Relaxed structures: P-4m2 AlGaAs2(001) [zincblende (100)] on Pm-3m BaSnO3(100)

2 cells of AlGaAs2(001) on 2 of BaSnO3(100), with [110] along [011]; the film is strained by +3.2% and +3.2% in the plane and −3.1% along its normal. The learned potential PET-MAD placed the film on the substrate, for up to three pairs of terminations. DFT then relaxed up to 6 Å on each side of the interface, with the rest of the substrate held and the rest of the film rigid, and the same atoms of each slab alone.

The interface (8 Al, 16 As, 10 Ba, 8 Ga, 30 O and 10 Sn atoms), relaxed in r2SCAN+rVV10:
82
Lattice="4.1233 4.1233 0 -4.1233 4.1233 0 0 0 53.76" pbc="T T F"
O 2.059 2.06 6.541
O 2.059 6.183 6.541
Ba -4.122 4.122 6.665
Ba 0.001 4.122 6.665
O 0 2.06 8.601
O -2.061 4.122 8.602
O 2.062 4.122 8.602
Sn -2.063 6.183 8.58
O 0 6.183 8.601
Sn 2.061 6.183 8.58
O -2.063 2.062 10.651
O 2.061 2.062 10.651
Ba -0.003 4.12 10.68
Ba 4.121 4.12 10.68
Sn -2.062 2.062 12.714
O 0 2.062 12.714
Sn 2.062 2.062 12.714
O -2.062 4.123 12.714
O 2.062 4.123 12.714
O 0 6.185 12.714
Ba 0 0 14.776
O -2.062 2.062 14.776
O 2.062 2.062 14.776
Ba 0 4.123 14.776
Sn -2.062 2.062 16.837
O 0 2.062 16.837
Sn 2.062 2.062 16.837
O -2.062 4.123 16.837
O 2.062 4.123 16.837
O 0 6.185 16.837
Ba 0 0 18.899
O -2.062 2.062 18.899
O 2.062 2.062 18.899
Ba 0 4.123 18.899
O -2.064 4.124 20.878
Sn -2.061 2.072 20.956
O 0.001 2.066 20.954
O 2.066 4.124 21.037
Sn -2.061 6.175 20.956
O 0.001 6.182 20.953
O -2.059 2.237 23.02
Ba -4.102 4.124 23.011
Ba -0.017 4.124 23.011
O -2.059 6.011 23.02
O 2.063 4.124 24.74
O 0.003 2.061 24.993
Sn 2.064 2.16 25.044
Sn 2.064 6.089 25.045
O 0.003 6.188 24.993
O -2.056 4.125 25.392
Ga -2.049 4.125 27.233
As 2.074 2.271 27.863
As 2.074 5.979 27.863
Al 0.013 2.063 29.238
Al 0.013 6.188 29.238
As -4.096 4.125 30.621
As 0 4.125 30.619
Ga -2.048 4.126 32.005
Ga 2.075 4.126 31.988
As -2.049 2.064 33.376
As -2.049 6.188 33.376
Al 0.013 2.064 34.743
Al 0.013 6.187 34.743
As -4.108 4.125 36.11
As 0.015 4.125 36.11
Ga -2.047 4.125 37.492
Ga 2.076 4.125 37.492
As -2.049 2.064 38.871
As -2.049 6.188 38.871
Al 0.013 2.064 40.238
Al 0.013 6.187 40.238
As -4.108 4.125 41.605
As 0.015 4.125 41.605
Ga -2.047 4.125 42.986
Ga 2.076 4.125 42.986
As -2.046 2.064 44.36
As -2.044 6.188 44.357
Al 0.017 2.067 45.744
Al 0.017 6.19 45.747
As -3.873 4.129 47.196
As -0.211 4.129 47.192
Ga 2.082 4.129 47.235

The strained slab of P-4m2 AlGaAs2(001) [zincblende (100)] alone (8 Al, 16 As and 8 Ga atoms), relaxed in r2SCAN+rVV10:
32
Lattice="4.1233 4.1233 0 -4.1233 4.1233 0 0 0 33.6" pbc="T T F"
Ga -2.044 4.125 7.006
As 2.08 2.291 7.078
As 2.08 5.959 7.079
Al 0.018 2.064 8.54
Al 0.018 6.187 8.54
As -4.108 4.125 9.928
As 0.022 4.125 9.928
Ga -2.043 4.129 11.304
Ga 2.08 4.129 11.307
As -2.044 2.067 12.684
As -2.044 6.191 12.684
Al 0.018 2.067 14.051
Al 0.018 6.19 14.051
As -4.103 4.129 15.418
As 0.02 4.129 15.418
Ga -2.042 4.128 16.8
Ga 2.081 4.128 16.8
As -2.044 2.067 18.179
As -2.044 6.191 18.179
Al 0.018 2.067 19.546
Al 0.018 6.19 19.546
As -4.103 4.129 20.913
As 0.02 4.129 20.913
Ga -2.042 4.128 22.294
Ga 2.081 4.128 22.294
As -2.041 2.068 23.668
As -2.039 6.191 23.665
Al 0.022 2.07 25.052
Al 0.022 6.193 25.055
As -3.868 4.132 26.504
As -0.206 4.132 26.5
Ga 2.086 4.132 26.543

The interface (8 Al, 16 As, 10 Ba, 8 Ga, 30 O and 10 Sn atoms), relaxed in r2SCAN+rVV10:
82
Lattice="4.1233 4.1233 0 -4.1233 4.1233 0 0 0 56" pbc="T T F"
O -0.001 2.059 7.611
Sn 2.06 2.06 7.63
O -2.059 4.122 7.611
O 2.064 4.122 7.611
O -0.001 6.182 7.611
Sn 2.06 6.184 7.63
Ba -0.002 4.12 9.602
Ba -0.002 8.243 9.602
O -2.062 6.184 9.656
O 2.062 6.184 9.656
O 0.001 2.061 11.712
O -2.059 4.122 11.713
O 2.064 4.122 11.713
Sn -2.061 6.183 11.718
O 0.001 6.184 11.712
Sn 2.062 6.183 11.718
Ba 0 0 13.773
O -2.062 2.062 13.773
O 2.062 2.062 13.773
Ba 0 4.123 13.773
Sn -2.062 2.062 15.834
O 0 2.062 15.834
Sn 2.062 2.062 15.834
O -2.062 4.123 15.834
O 2.062 4.123 15.834
O 0 6.185 15.834
Ba 0 0 17.896
O -2.062 2.062 17.896
O 2.062 2.062 17.896
Ba 0 4.123 17.896
Sn -2.062 2.062 19.957
O 0 2.062 19.957
Sn 2.062 2.062 19.957
O -2.062 4.123 19.957
O 2.062 4.123 19.957
O 0 6.185 19.957
Ba 0 0 22.004
O -2.061 2.062 21.998
O 2.061 2.062 22.04
Ba 0 4.123 22.003
Sn -2.061 2.062 24.058
O -0.033 2.051 24.105
Sn 2.062 2.062 24.097
O -2.05 4.093 24.074
O 2.05 4.154 24.075
O 0.033 6.197 24.102
Ba -0.002 4.126 26.08
Ba 4.123 4.123 26.081
O -2.058 6.184 26.06
O -2.062 2.062 26.282
Ga -2.06 2.062 28.189
As 2.064 3.941 28.969
As -2.059 4.307 28.969
Al -4.121 4.124 30.397
Al 0.002 4.124 30.397
As 0.009 2.063 31.764
As -0.004 6.186 31.764
Ga -2.059 2.063 33.135
Ga -2.059 6.186 33.141
As -2.059 4.124 34.519
As 2.064 4.124 34.519
Al -4.121 4.124 35.886
Al 0.002 4.124 35.886
As 0.005 2.062 37.253
As 0.005 6.186 37.253
Ga -2.058 2.062 38.635
Ga -2.058 6.185 38.635
As -2.059 4.124 40.014
As 2.064 4.124 40.014
Al -4.121 4.124 41.381
Al 0.002 4.124 41.381
As 0.005 2.062 42.748
As 0.005 6.186 42.748
Ga -2.058 2.062 44.129
Ga -2.058 6.185 44.129
As -2.055 4.125 45.5
As 2.067 4.125 45.503
Al -4.116 4.127 46.887
Al 0.007 4.127 46.89
As -0.221 2.065 48.335
As 0.24 6.189 48.339
Ga -2.052 6.189 48.378
